Relaxed structures from a DFT study of an adlayer of tmeda on Si-terminated NiSi2(111)

They can include metastable forms and reference structures, such as a clean host or a free molecule. Learned potentials proposed many of the starting structures, and made any amorphous part.

A slab (C6H16N2Ni48Si96), relaxed in rev-vdW-DF2 with the first 72 atoms held:
168
Lattice="13.3188 0 0 -6.6594 11.5344 0 0 0 30" pbc="T T F"
Si 2.22 0 6
Si 8.879 0 6
Si -1.11 1.922 6
Si 5.549 1.922 6
Si 2.22 3.845 6
Si 8.879 3.845 6
Si -1.11 5.767 6
Si 5.55 5.767 6
Si -4.44 7.69 6
Si 2.22 7.69 6
Si -1.11 9.612 6
Si 5.55 9.612 6
Ni 4.44 0 6.785
Ni 11.099 0 6.785
Ni 1.11 1.922 6.785
Ni 7.769 1.922 6.785
Ni -2.22 3.845 6.785
Ni 4.44 3.845 6.785
Ni 1.11 5.767 6.785
Ni 7.769 5.767 6.785
Ni -2.22 7.69 6.785
Ni 4.44 7.69 6.785
Ni -5.549 9.612 6.785
Ni 1.11 9.612 6.785
Si 0 0 7.57
Si 6.659 0 7.57
Si 3.33 1.922 7.57
Si 9.989 1.922 7.57
Si 0 3.845 7.57
Si 6.659 3.845 7.57
Si -3.33 5.767 7.57
Si 3.33 5.767 7.57
Si 0 7.69 7.57
Si 6.659 7.69 7.57
Si -3.33 9.612 7.57
Si 3.33 9.612 7.57
Si 4.44 0 9.139
Si 11.099 0 9.139
Si 1.11 1.922 9.139
Si 7.769 1.922 9.139
Si -2.22 3.845 9.139
Si 4.44 3.845 9.139
Si 1.11 5.767 9.139
Si 7.769 5.767 9.139
Si -2.22 7.69 9.139
Si 4.44 7.69 9.139
Si -5.549 9.612 9.139
Si 1.11 9.612 9.139
Ni 0 0 9.924
Ni 6.659 0 9.924
Ni 3.33 1.922 9.924
Ni 9.989 1.922 9.924
Ni 0 3.845 9.924
Ni 6.659 3.845 9.924
Ni -3.33 5.767 9.924
Ni 3.33 5.767 9.924
Ni 0 7.69 9.924
Ni 6.659 7.69 9.924
Ni -3.33 9.612 9.924
Ni 3.33 9.612 9.924
Si 2.22 0 10.709
Si 8.879 0 10.709
Si -1.11 1.922 10.709
Si 5.549 1.922 10.709
Si 2.22 3.845 10.709
Si 8.879 3.845 10.709
Si -1.11 5.767 10.709
Si 5.55 5.767 10.709
Si -4.44 7.69 10.709
Si 2.22 7.69 10.709
Si -1.11 9.612 10.709
Si 5.55 9.612 10.709
Si 0.002 0.005 12.277
Si 6.666 0.012 12.275
Si 3.335 1.933 12.278
Si 9.998 1.932 12.278
Si 0.006 3.853 12.279
Si 6.67 3.853 12.277
Si -3.325 5.777 12.275
Si 3.336 5.777 12.276
Si 0.001 7.702 12.278
Si 6.662 7.694 12.276
Si -3.328 9.625 12.277
Si 3.333 9.62 12.276
Ni 2.218 0.011 13.066
Ni 8.886 0.008 13.068
Ni -1.102 1.926 13.068
Ni 5.558 1.931 13.062
Ni 2.228 3.857 13.055
Ni 8.891 3.853 13.075
Ni -1.108 5.776 13.063
Ni 5.555 5.769 13.073
Ni -4.44 7.699 13.066
Ni 2.22 7.697 13.068
Ni -1.11 9.627 13.069
Ni 5.549 9.612 13.069
Si -2.219 7.694 13.845
Si 1.111 9.62 13.847
Si 4.435 0.014 13.857
Si 11.104 0.003 13.852
Si 1.117 1.936 13.867
Si 7.772 1.928 13.853
Si -2.208 3.847 13.864
Si 4.44 3.843 13.862
Si 1.11 5.767 13.851
Si 7.773 5.77 13.853
Si 4.439 7.688 13.851
Si -5.55 9.62 13.851
Si 2.207 0.006 15.448
Si 8.883 0.009 15.447
Si 5.571 1.928 15.445
Si 2.232 3.86 15.441
Si -1.118 5.785 15.446
Si -4.44 7.692 15.444
Si 2.217 7.689 15.443
Si -1.111 9.639 15.444
Si 5.55 9.614 15.448
Si -1.103 1.911 15.451
Si 8.901 3.855 15.453
Si 5.549 5.762 15.451
Ni 4.43 0.028 16.165
Ni 11.105 0.002 16.165
Ni 1.121 1.944 16.178
Ni 7.782 1.933 16.163
Ni -2.192 3.847 16.179
Ni 4.437 3.833 16.182
Ni 1.104 5.758 16.162
Ni 7.773 5.77 16.162
Ni -2.219 7.702 16.151
Ni 4.437 7.687 16.159
Ni -5.552 9.618 16.16
Ni 1.112 9.624 16.154
Si 0.006 0.008 16.917
Si 6.657 0.015 16.916
Si 9.999 1.929 16.898
Si 0.008 3.845 16.939
Si 6.665 3.849 16.896
Si -3.321 5.772 16.917
Si 3.327 5.769 16.9
Si 0.002 7.708 16.868
Si 6.659 7.692 16.893
Si -3.329 9.617 16.873
Si 3.33 9.614 16.891
Si 3.323 1.932 16.952
H 2.121 4.163 18.729
H 1.197 1.569 18.988
N 0.07 3.912 19.066
H -1.278 5.544 19.064
H 0.453 5.992 19.147
H 4.488 0.153 19.231
N 3.234 1.856 19.202
H -0.775 1.954 19.199
H -3.917 11.331 19.179
H 11.405 3.302 19.384
H 4.129 3.774 19.426
H 5.249 2.4 19.46
C 1.489 3.662 19.484
C -0.304 5.281 19.5
C 3.505 0.461 19.608
C 1.85 2.185 19.624
C -0.906 2.952 19.638
C 4.258 2.746 19.785
H 1.657 4.189 20.44
H -0.367 5.311 20.601
H 3.482 0.384 20.71
H 1.722 1.856 20.672
H -0.794 2.905 20.734
H 4.204 2.715 20.889

A slab (C6H16N2Ni48Si96), relaxed in rev-vdW-DF2 with the first 72 atoms held:
168
Lattice="13.3188 0 0 -6.6594 11.5344 0 0 0 30" pbc="T T F"
Si 2.22 0 6
Si 8.879 0 6
Si -1.11 1.922 6
Si 5.549 1.922 6
Si 2.22 3.845 6
Si 8.879 3.845 6
Si -1.11 5.767 6
Si 5.55 5.767 6
Si -4.44 7.69 6
Si 2.22 7.69 6
Si -1.11 9.612 6
Si 5.55 9.612 6
Ni 4.44 0 6.785
Ni 11.099 0 6.785
Ni 1.11 1.922 6.785
Ni 7.769 1.922 6.785
Ni -2.22 3.845 6.785
Ni 4.44 3.845 6.785
Ni 1.11 5.767 6.785
Ni 7.769 5.767 6.785
Ni -2.22 7.69 6.785
Ni 4.44 7.69 6.785
Ni -5.549 9.612 6.785
Ni 1.11 9.612 6.785
Si 0 0 7.57
Si 6.659 0 7.57
Si 3.33 1.922 7.57
Si 9.989 1.922 7.57
Si 0 3.845 7.57
Si 6.659 3.845 7.57
Si -3.33 5.767 7.57
Si 3.33 5.767 7.57
Si 0 7.69 7.57
Si 6.659 7.69 7.57
Si -3.33 9.612 7.57
Si 3.33 9.612 7.57
Si 4.44 0 9.139
Si 11.099 0 9.139
Si 1.11 1.922 9.139
Si 7.769 1.922 9.139
Si -2.22 3.845 9.139
Si 4.44 3.845 9.139
Si 1.11 5.767 9.139
Si 7.769 5.767 9.139
Si -2.22 7.69 9.139
Si 4.44 7.69 9.139
Si -5.549 9.612 9.139
Si 1.11 9.612 9.139
Ni 0 0 9.924
Ni 6.659 0 9.924
Ni 3.33 1.922 9.924
Ni 9.989 1.922 9.924
Ni 0 3.845 9.924
Ni 6.659 3.845 9.924
Ni -3.33 5.767 9.924
Ni 3.33 5.767 9.924
Ni 0 7.69 9.924
Ni 6.659 7.69 9.924
Ni -3.33 9.612 9.924
Ni 3.33 9.612 9.924
Si 2.22 0 10.709
Si 8.879 0 10.709
Si -1.11 1.922 10.709
Si 5.549 1.922 10.709
Si 2.22 3.845 10.709
Si 8.879 3.845 10.709
Si -1.11 5.767 10.709
Si 5.55 5.767 10.709
Si -4.44 7.69 10.709
Si 2.22 7.69 10.709
Si -1.11 9.612 10.709
Si 5.55 9.612 10.709
Si 0.006 0.008 12.276
Si 6.665 0.01 12.276
Si 3.334 1.931 12.274
Si 9.992 1.931 12.276
Si 0.004 3.851 12.276
Si 6.662 3.856 12.276
Si -3.325 5.776 12.273
Si 3.333 5.776 12.277
Si 0.006 7.697 12.277
Si 6.664 7.7 12.276
Si -3.323 9.621 12.276
Si 3.334 9.62 12.279
Ni 2.226 0.007 13.069
Ni 8.882 0.009 13.066
Ni -1.108 1.926 13.07
Ni 5.551 1.932 13.068
Ni 2.222 3.849 13.068
Ni 8.881 3.854 13.067
Ni -1.108 5.772 13.066
Ni 5.551 5.778 13.071
Ni -4.434 7.697 13.066
Ni 2.223 7.695 13.068
Ni -1.103 9.62 13.069
Ni 5.555 9.62 13.066
Si -2.219 3.847 13.849
Si 7.769 5.773 13.85
Si -2.217 7.694 13.847
Si 4.443 0.004 13.852
Si 11.098 0 13.86
Si 1.11 1.925 13.852
Si 7.771 1.925 13.852
Si 4.441 3.85 13.851
Si 1.112 5.771 13.852
Si 4.439 7.7 13.862
Si -5.548 9.616 13.852
Si 1.118 9.616 13.859
Si 2.225 0.01 15.447
Si 5.551 1.93 15.446
Si 12.208 1.918 15.445
Si 2.224 3.849 15.446
Si 8.883 3.855 15.442
Si -1.11 5.773 15.441
Si 5.546 5.784 15.446
Si -4.436 7.696 15.442
Si -1.095 9.621 15.444
Si 8.874 0.018 15.452
Si 2.218 7.686 15.456
Si 5.567 9.62 15.45
Ni 4.446 0.006 16.161
Ni 1.109 1.927 16.162
Ni 7.769 1.934 16.163
Ni -2.215 3.849 16.157
Ni 4.443 3.855 16.16
Ni 1.111 5.769 16.163
Ni 7.769 5.774 16.158
Ni -2.218 7.699 16.154
Ni 4.436 7.712 16.174
Ni -5.541 9.62 16.164
Ni 1.129 9.62 16.168
Ni 4.435 11.527 16.171
Si -0.001 0.007 16.901
Si 6.663 0.003 16.902
Si 3.333 1.93 16.902
Si 9.992 1.933 16.885
Si 0.002 3.849 16.885
Si 6.662 3.854 16.887
Si -3.327 5.774 16.899
Si 3.336 5.775 16.901
Si -0.005 7.694 16.882
Si 6.664 7.695 16.891
Si -3.324 9.62 16.888
Si 3.338 9.624 16.96
H 2.72 7.604 18.883
N 3.306 9.61 19.046
H 1.392 8.759 19.057
H 5.355 10.12 19.081
H 1.837 11.139 19.054
H 10.188 0.17 19.202
H 5.011 8.374 19.288
C 2.386 8.495 19.443
C 2.814 10.933 19.517
C 4.683 9.388 19.552
H 0.202 9.753 20.502
H 4.707 9.527 20.643
H 2.711 10.91 20.611
H 1.743 7.153 20.944
C 2.324 8.108 20.916
H 3.33 7.861 21.289
C 0.332 9.351 21.516
H -0.283 8.427 21.6
N 1.74 9.104 21.81
H -0.062 10.095 22.222
C 1.911 8.7 23.199
H 1.39 7.744 23.432
H 2.98 8.571 23.422
H 1.51 9.478 23.863

A slab (C12H32N4Ni48Si96), relaxed in rev-vdW-DF2 with the first 72 atoms held:
192
Lattice="13.3188 0 0 -6.6594 11.5344 0 0 0 30" pbc="T T F"
Si 2.22 0 6
Si 8.879 0 6
Si -1.11 1.922 6
Si 5.549 1.922 6
Si 2.22 3.845 6
Si 8.879 3.845 6
Si -1.11 5.767 6
Si 5.55 5.767 6
Si -4.44 7.69 6
Si 2.22 7.69 6
Si -1.11 9.612 6
Si 5.55 9.612 6
Ni 4.44 0 6.785
Ni 11.099 0 6.785
Ni 1.11 1.922 6.785
Ni 7.769 1.922 6.785
Ni -2.22 3.845 6.785
Ni 4.44 3.845 6.785
Ni 1.11 5.767 6.785
Ni 7.769 5.767 6.785
Ni -2.22 7.69 6.785
Ni 4.44 7.69 6.785
Ni -5.549 9.612 6.785
Ni 1.11 9.612 6.785
Si 0 0 7.57
Si 6.659 0 7.57
Si 3.33 1.922 7.57
Si 9.989 1.922 7.57
Si 0 3.845 7.57
Si 6.659 3.845 7.57
Si -3.33 5.767 7.57
Si 3.33 5.767 7.57
Si 0 7.69 7.57
Si 6.659 7.69 7.57
Si -3.33 9.612 7.57
Si 3.33 9.612 7.57
Si 4.44 0 9.139
Si 11.099 0 9.139
Si 1.11 1.922 9.139
Si 7.769 1.922 9.139
Si -2.22 3.845 9.139
Si 4.44 3.845 9.139
Si 1.11 5.767 9.139
Si 7.769 5.767 9.139
Si -2.22 7.69 9.139
Si 4.44 7.69 9.139
Si -5.549 9.612 9.139
Si 1.11 9.612 9.139
Ni 0 0 9.924
Ni 6.659 0 9.924
Ni 3.33 1.922 9.924
Ni 9.989 1.922 9.924
Ni 0 3.845 9.924
Ni 6.659 3.845 9.924
Ni -3.33 5.767 9.924
Ni 3.33 5.767 9.924
Ni 0 7.69 9.924
Ni 6.659 7.69 9.924
Ni -3.33 9.612 9.924
Ni 3.33 9.612 9.924
Si 2.22 0 10.709
Si 8.879 0 10.709
Si -1.11 1.922 10.709
Si 5.549 1.922 10.709
Si 2.22 3.845 10.709
Si 8.879 3.845 10.709
Si -1.11 5.767 10.709
Si 5.55 5.767 10.709
Si -4.44 7.69 10.709
Si 2.22 7.69 10.709
Si -1.11 9.612 10.709
Si 5.55 9.612 10.709
Si 0.008 0.007 12.28
Si 6.662 0.011 12.278
Si 3.336 1.928 12.279
Si 9.994 1.933 12.279
Si 0.007 3.851 12.275
Si 6.663 3.856 12.275
Si -3.321 5.774 12.28
Si 3.332 5.778 12.278
Si 0.006 7.695 12.279
Si 6.664 7.7 12.279
Si -3.323 9.618 12.275
Si 3.334 9.623 12.275
Ni 2.229 0 13.074
Ni 8.881 0.008 13.057
Ni -1.104 1.928 13.063
Ni 5.554 1.935 13.068
Ni 2.226 3.849 13.063
Ni 8.881 3.855 13.067
Ni -1.101 5.767 13.074
Ni 5.551 5.775 13.057
Ni -4.434 7.695 13.063
Ni 2.224 7.702 13.068
Ni -1.104 9.617 13.063
Ni 5.551 9.622 13.067
Si 11.097 0.006 13.85
Si 1.114 1.924 13.845
Si 7.767 5.773 13.85
Si -2.215 7.691 13.845
Si 4.45 0.005 13.854
Si 7.774 1.926 13.86
Si -2.219 3.843 13.855
Si 4.442 3.852 13.856
Si 1.121 5.773 13.854
Si 4.444 7.693 13.86
Si -5.549 9.611 13.855
Si 1.112 9.62 13.856
Si -1.086 1.934 15.448
Si 5.55 1.956 15.449
Si 2.207 3.84 15.444
Si 8.858 3.868 15.447
Si 5.557 5.761 15.439
Si -4.416 7.701 15.448
Si 2.22 7.723 15.449
Si -1.123 9.607 15.444
Si 5.528 9.635 15.447
Si 2.227 11.528 15.439
Si -1.095 5.751 15.453
Si -4.425 11.519 15.453
Ni 4.462 0.011 16.162
Ni 11.089 0.025 16.163
Ni 1.118 1.919 16.155
Ni 7.777 1.923 16.17
Ni 11.09 3.83 16.167
Ni 4.431 3.869 16.177
Ni 1.132 5.778 16.162
Ni 7.759 5.792 16.163
Ni -2.212 7.686 16.155
Ni 4.447 7.69 16.17
Ni 1.101 9.637 16.177
Ni 7.761 9.598 16.167
Si 6.669 0.018 16.916
Si 3.329 1.933 16.88
Si 9.981 1.933 16.913
Si 0.01 3.849 16.945
Si 6.66 3.855 16.937
Si -3.32 5.761 16.876
Si 3.339 5.785 16.916
Si 0 7.7 16.88
Si 6.651 7.701 16.913
Si -3.319 9.616 16.944
Si 3.331 9.622 16.937
Si -6.65 11.528 16.876
H 5.87 5.722 18.745
H 2.541 11.489 18.745
H 7.413 2.034 18.986
H 4.083 7.802 18.986
H 11.626 0.499 19.124
N 10.007 1.854 19.085
H -1.229 2.223 19.073
H 8.297 6.267 19.124
N 6.677 7.622 19.085
H -4.559 7.991 19.073
H 5.104 1.562 19.176
H 8.722 3.549 19.208
H 1.774 7.329 19.175
H 5.392 9.316 19.207
N 6.655 0.132 19.251
H 1.231 5.639 19.267
N 3.325 5.9 19.251
H -2.099 11.406 19.267
H 10.459 3.883 19.356
H 7.129 9.651 19.356
C 9.084 0.752 19.502
C 11.381 1.499 19.504
H 2.813 3.88 19.498
H 4.557 4.187 19.463
C 5.755 6.52 19.502
C 8.051 7.267 19.504
H -0.517 9.647 19.497
H 1.227 9.954 19.463
C 5.309 0.584 19.637
C 7.625 1.176 19.644
C 9.664 3.18 19.64
C 1.979 6.352 19.637
C 4.295 6.944 19.644
C 6.334 8.949 19.64
C 3.598 4.576 19.829
C 0.268 10.342 19.829
H 9.457 0.342 20.459
H 6.127 6.11 20.459
H 11.449 1.517 20.607
H 8.119 7.285 20.607
H 5.239 0.672 20.739
H 7.413 1.481 20.689
H 9.586 3.128 20.741
H 1.909 6.44 20.739
H 4.083 7.249 20.689
H 6.256 8.896 20.741
H 3.601 4.626 20.936
H 0.271 10.392 20.936

A slab (C12H32N4Ni48Si96), relaxed in rev-vdW-DF2 with the first 72 atoms held:
192
Lattice="13.3188 0 0 -6.6594 11.5344 0 0 0 30" pbc="T T F"
Si 2.22 0 6
Si 8.879 0 6
Si -1.11 1.922 6
Si 5.549 1.922 6
Si 2.22 3.845 6
Si 8.879 3.845 6
Si -1.11 5.767 6
Si 5.55 5.767 6
Si -4.44 7.69 6
Si 2.22 7.69 6
Si -1.11 9.612 6
Si 5.55 9.612 6
Ni 4.44 0 6.785
Ni 11.099 0 6.785
Ni 1.11 1.922 6.785
Ni 7.769 1.922 6.785
Ni -2.22 3.845 6.785
Ni 4.44 3.845 6.785
Ni 1.11 5.767 6.785
Ni 7.769 5.767 6.785
Ni -2.22 7.69 6.785
Ni 4.44 7.69 6.785
Ni -5.549 9.612 6.785
Ni 1.11 9.612 6.785
Si 0 0 7.57
Si 6.659 0 7.57
Si 3.33 1.922 7.57
Si 9.989 1.922 7.57
Si 0 3.845 7.57
Si 6.659 3.845 7.57
Si -3.33 5.767 7.57
Si 3.33 5.767 7.57
Si 0 7.69 7.57
Si 6.659 7.69 7.57
Si -3.33 9.612 7.57
Si 3.33 9.612 7.57
Si 4.44 0 9.139
Si 11.099 0 9.139
Si 1.11 1.922 9.139
Si 7.769 1.922 9.139
Si -2.22 3.845 9.139
Si 4.44 3.845 9.139
Si 1.11 5.767 9.139
Si 7.769 5.767 9.139
Si -2.22 7.69 9.139
Si 4.44 7.69 9.139
Si -5.549 9.612 9.139
Si 1.11 9.612 9.139
Ni 0 0 9.924
Ni 6.659 0 9.924
Ni 3.33 1.922 9.924
Ni 9.989 1.922 9.924
Ni 0 3.845 9.924
Ni 6.659 3.845 9.924
Ni -3.33 5.767 9.924
Ni 3.33 5.767 9.924
Ni 0 7.69 9.924
Ni 6.659 7.69 9.924
Ni -3.33 9.612 9.924
Ni 3.33 9.612 9.924
Si 2.22 0 10.709
Si 8.879 0 10.709
Si -1.11 1.922 10.709
Si 5.549 1.922 10.709
Si 2.22 3.845 10.709
Si 8.879 3.845 10.709
Si -1.11 5.767 10.709
Si 5.55 5.767 10.709
Si -4.44 7.69 10.709
Si 2.22 7.69 10.709
Si -1.11 9.612 10.709
Si 5.55 9.612 10.709
Si 0.002 0.006 12.276
Si 6.666 0.012 12.274
Si 3.334 1.928 12.278
Si 9.994 1.935 12.28
Si 0.003 3.848 12.279
Si 6.668 3.856 12.28
Si -3.324 5.776 12.276
Si 3.334 5.772 12.276
Si 0.005 7.699 12.28
Si 6.661 7.694 12.279
Si -3.324 9.621 12.28
Si 3.332 9.618 12.278
Ni 2.219 0.004 13.067
Ni 8.884 0.011 13.062
Ni -1.108 1.924 13.072
Ni 5.557 1.932 13.062
Ni 2.224 3.849 13.055
Ni 8.887 3.858 13.08
Ni -1.105 5.772 13.062
Ni 5.55 5.77 13.072
Ni -4.438 7.696 13.062
Ni 2.224 7.691 13.067
Ni -1.103 9.625 13.071
Ni 5.551 9.617 13.055
Si 1.113 5.765 13.849
Si -2.218 7.692 13.84
Si 7.766 9.613 13.849
Si 4.439 0.012 13.85
Si 1.113 1.929 13.862
Si 7.772 1.927 13.85
Si -2.212 3.846 13.863
Si 4.438 3.845 13.854
Si 7.767 5.775 13.863
Si 4.443 7.696 13.862
Si 1.121 9.617 13.85
Si 4.441 11.533 13.854
Si 8.868 0.021 15.444
Si 5.573 1.924 15.444
Si 2.232 3.855 15.437
Si -1.125 5.778 15.445
Si -4.423 7.682 15.445
Si 2.22 7.665 15.446
Si -1.095 9.638 15.446
Si 5.553 9.627 15.437
Si -4.461 11.523 15.447
Si 12.206 1.895 15.455
Si 8.891 3.865 15.462
Si 5.528 5.751 15.455
Ni -2.215 7.698 16.146
Ni 4.432 0.024 16.157
Ni 1.116 1.931 16.171
Ni 7.777 1.936 16.162
Ni -2.199 3.841 16.177
Ni 4.432 3.83 16.175
Ni 1.101 5.746 16.162
Ni 7.756 5.784 16.177
Ni 4.444 7.699 16.171
Ni 1.134 9.617 16.157
Ni 7.755 9.593 16.162
Ni 4.43 11.521 16.175
Si 6.665 0.009 16.94
Si 3.323 1.929 16.915
Si 9.993 1.924 16.902
Si 0.003 3.831 16.916
Si 6.659 3.849 16.902
Si -3.328 5.77 16.941
Si 3.327 5.77 16.937
Si 0.003 7.7 16.859
Si 6.646 7.685 16.916
Si -3.322 9.62 16.859
Si 3.338 9.609 16.915
Si -6.656 11.533 16.937
H 2.099 4.148 18.751
H 5.872 9.659 18.751
H 1.207 1.554 18.989
H 4.072 7.589 18.989
N 0.052 3.884 19.09
H -1.321 5.492 19.079
H 0.401 5.965 19.131
H 8.747 7.37 19.079
N 6.667 7.754 19.09
H -5.024 9.097 19.131
H -0.762 1.919 19.202
H 5.373 6.067 19.202
H 1.769 8.075 19.18
H -3.879 11.337 19.18
H 4.515 0.185 19.264
N 3.232 1.862 19.253
N 3.326 9.495 19.253
H 1.232 9.768 19.264
H 11.392 3.247 19.36
H 7.106 5.722 19.36
H 5.234 2.44 19.498
C 1.469 3.644 19.507
H 4.087 3.79 19.46
C -0.338 5.247 19.51
C 8.043 8.099 19.51
C 5.751 8.861 19.507
H 4.567 11.201 19.46
H 2.825 11.519 19.498
C 3.523 0.472 19.639
C 1.841 2.171 19.648
C -0.919 2.914 19.641
C 6.314 6.428 19.641
C 4.289 8.446 19.648
C 1.977 9.053 19.639
C 4.237 2.766 19.829
C 3.606 10.819 19.829
H 1.634 4.172 20.465
H 6.125 9.268 20.465
H -0.387 5.296 20.613
H 8.11 8.081 20.613
H 3.487 0.367 20.741
H 1.685 1.833 20.692
H -0.833 2.868 20.741
H 6.231 6.479 20.741
H 4.074 8.142 20.692
H 1.904 8.969 20.741
H 4.192 2.747 20.936
H 3.611 10.77 20.936

A slab (C18H48N6Ni48Si96), relaxed in rev-vdW-DF2 with the first 72 atoms held:
216
Lattice="13.3188 0 0 -6.6594 11.5344 0 0 0 30" pbc="T T F"
Si 2.22 0 6
Si 8.879 0 6
Si -1.11 1.922 6
Si 5.549 1.922 6
Si 2.22 3.845 6
Si 8.879 3.845 6
Si -1.11 5.767 6
Si 5.55 5.767 6
Si -4.44 7.69 6
Si 2.22 7.69 6
Si -1.11 9.612 6
Si 5.55 9.612 6
Ni 4.44 0 6.785
Ni 11.099 0 6.785
Ni 1.11 1.922 6.785
Ni 7.769 1.922 6.785
Ni -2.22 3.845 6.785
Ni 4.44 3.845 6.785
Ni 1.11 5.767 6.785
Ni 7.769 5.767 6.785
Ni -2.22 7.69 6.785
Ni 4.44 7.69 6.785
Ni -5.549 9.612 6.785
Ni 1.11 9.612 6.785
Si 0 0 7.57
Si 6.659 0 7.57
Si 3.33 1.922 7.57
Si 9.989 1.922 7.57
Si 0 3.845 7.57
Si 6.659 3.845 7.57
Si -3.33 5.767 7.57
Si 3.33 5.767 7.57
Si 0 7.69 7.57
Si 6.659 7.69 7.57
Si -3.33 9.612 7.57
Si 3.33 9.612 7.57
Si 4.44 0 9.139
Si 11.099 0 9.139
Si 1.11 1.922 9.139
Si 7.769 1.922 9.139
Si -2.22 3.845 9.139
Si 4.44 3.845 9.139
Si 1.11 5.767 9.139
Si 7.769 5.767 9.139
Si -2.22 7.69 9.139
Si 4.44 7.69 9.139
Si -5.549 9.612 9.139
Si 1.11 9.612 9.139
Ni 0 0 9.924
Ni 6.659 0 9.924
Ni 3.33 1.922 9.924
Ni 9.989 1.922 9.924
Ni 0 3.845 9.924
Ni 6.659 3.845 9.924
Ni -3.33 5.767 9.924
Ni 3.33 5.767 9.924
Ni 0 7.69 9.924
Ni 6.659 7.69 9.924
Ni -3.33 9.612 9.924
Ni 3.33 9.612 9.924
Si 2.22 0 10.709
Si 8.879 0 10.709
Si -1.11 1.922 10.709
Si 5.549 1.922 10.709
Si 2.22 3.845 10.709
Si 8.879 3.845 10.709
Si -1.11 5.767 10.709
Si 5.55 5.767 10.709
Si -4.44 7.69 10.709
Si 2.22 7.69 10.709
Si -1.11 9.612 10.709
Si 5.55 9.612 10.709
Si 0.005 0.008 12.278
Si 6.665 0.007 12.277
Si 3.335 1.932 12.277
Si 9.992 1.93 12.277
Si 0.006 3.852 12.277
Si 6.664 3.853 12.278
Si -3.324 5.777 12.277
Si 3.333 5.775 12.277
Si 0.005 7.698 12.278
Si 6.665 7.697 12.277
Si -3.326 9.62 12.277
Si 3.335 9.622 12.277
Ni 2.225 0.009 13.063
Ni 8.883 0.006 13.074
Ni -1.109 1.93 13.062
Ni 5.554 1.926 13.065
Ni 2.224 3.851 13.074
Ni 8.884 3.854 13.063
Ni -1.105 5.771 13.065
Ni 5.551 5.774 13.062
Ni -4.436 7.696 13.074
Ni 2.225 7.699 13.063
Ni -1.109 9.619 13.062
Ni 5.554 9.616 13.065
Si 4.441 0.003 13.852
Si 11.105 0.002 13.852
Si 1.109 1.925 13.85
Si 7.772 1.93 13.852
Si -2.218 3.848 13.852
Si 4.445 3.847 13.852
Si 1.112 5.774 13.852
Si 7.768 5.77 13.85
Si -2.214 7.692 13.852
Si 4.441 7.692 13.852
Si -5.547 9.619 13.852
Si 1.109 9.614 13.85
Si 2.24 0.007 15.445
Si 8.882 0.003 15.449
Si -1.116 1.942 15.445
Si 5.547 1.912 15.448
Si 2.222 3.848 15.449
Si 8.9 3.852 15.445
Si -1.113 5.757 15.448
Si 5.543 5.787 15.445
Si -4.437 7.692 15.449
Si 2.24 7.697 15.445
Si -1.117 9.632 15.445
Si 5.547 9.602 15.448
Ni 4.443 0.006 16.174
Ni 11.116 0 16.161
Ni 1.1 1.917 16.159
Ni 7.773 1.941 16.16
Ni 4.456 3.845 16.161
Ni -2.217 3.851 16.174
Ni 1.113 5.785 16.16
Ni 7.759 5.762 16.159
Ni -2.203 7.689 16.161
Ni 4.443 7.695 16.174
Ni -5.546 9.63 16.16
Ni 1.1 9.607 16.159
Si 0.004 0.003 16.918
Si 6.671 0.02 16.905
Si 3.316 1.928 16.901
Si 10.001 1.914 16.897
Si 6.664 3.848 16.918
Si 0.011 3.865 16.905
Si 3.341 5.759 16.897
Si 9.975 5.773 16.901
Si 0.004 7.693 16.918
Si 6.671 7.71 16.905
Si -3.318 9.603 16.897
Si 3.316 9.618 16.901
N 0.008 0.001 19.046
H 2.074 0.33 18.953
H 11.994 1.635 18.992
N 6.667 3.846 19.046
H 8.734 4.176 18.953
H 5.335 5.48 18.992
N 0.008 7.691 19.046
H 2.074 8.02 18.953
H -1.324 9.326 18.992
H 5.961 1.855 19.119
H 8.24 2.479 19.143
H 4.691 3.115 19.118
H -0.699 5.7 19.118
H 1.58 6.324 19.143
H -1.968 6.961 19.118
H 5.96 9.544 19.118
H -5.079 10.168 19.143
H 4.691 10.804 19.118
H 0.395 2.071 19.224
H 7.055 5.916 19.224
H 0.396 9.761 19.224
C -0.389 1.353 19.499
C 5.682 2.845 19.511
C 8.047 3.503 19.497
C 6.271 5.198 19.498
C -0.978 6.69 19.511
C 1.387 7.348 19.497
C -0.388 9.043 19.498
C 5.681 10.534 19.511
C -5.272 11.192 19.497
H 10.884 3.679 19.832
H 4.225 7.523 19.831
H -2.435 11.368 19.831
H 9.795 1.308 20.212
H 3.136 5.153 20.212
H -3.523 8.998 20.212
H -0.55 1.36 20.588
H 5.645 2.818 20.611
H 6.11 5.205 20.588
H -1.014 6.663 20.611
H -0.549 9.05 20.588
H 5.645 10.507 20.611
C 10.716 3.809 20.923
C 4.057 7.653 20.923
C -2.603 11.499 20.923
C 8.29 3.609 21.015
C 1.631 7.454 21.014
C -5.029 11.298 21.015
H 3.912 1.038 21.118
H -2.747 4.883 21.119
H 3.912 8.727 21.118
H 1.589 0.819 21.332
C 9.698 1.634 21.273
H 8.248 4.664 21.332
C 3.039 5.478 21.272
H 1.589 8.509 21.332
C -3.62 9.323 21.273
N 9.575 3.073 21.448
H -1.689 3.487 21.448
N 2.915 6.917 21.448
H 4.971 7.332 21.448
N -3.744 10.762 21.448
H -1.689 11.177 21.448
H 7.506 3.069 21.57
H 0.847 6.913 21.57
H -5.813 10.758 21.57
H 8.817 1.135 21.705
H 2.158 4.979 21.704
H -4.502 8.824 21.704
H 10.589 1.278 21.815
H 3.929 5.122 21.814
H -2.73 8.968 21.815
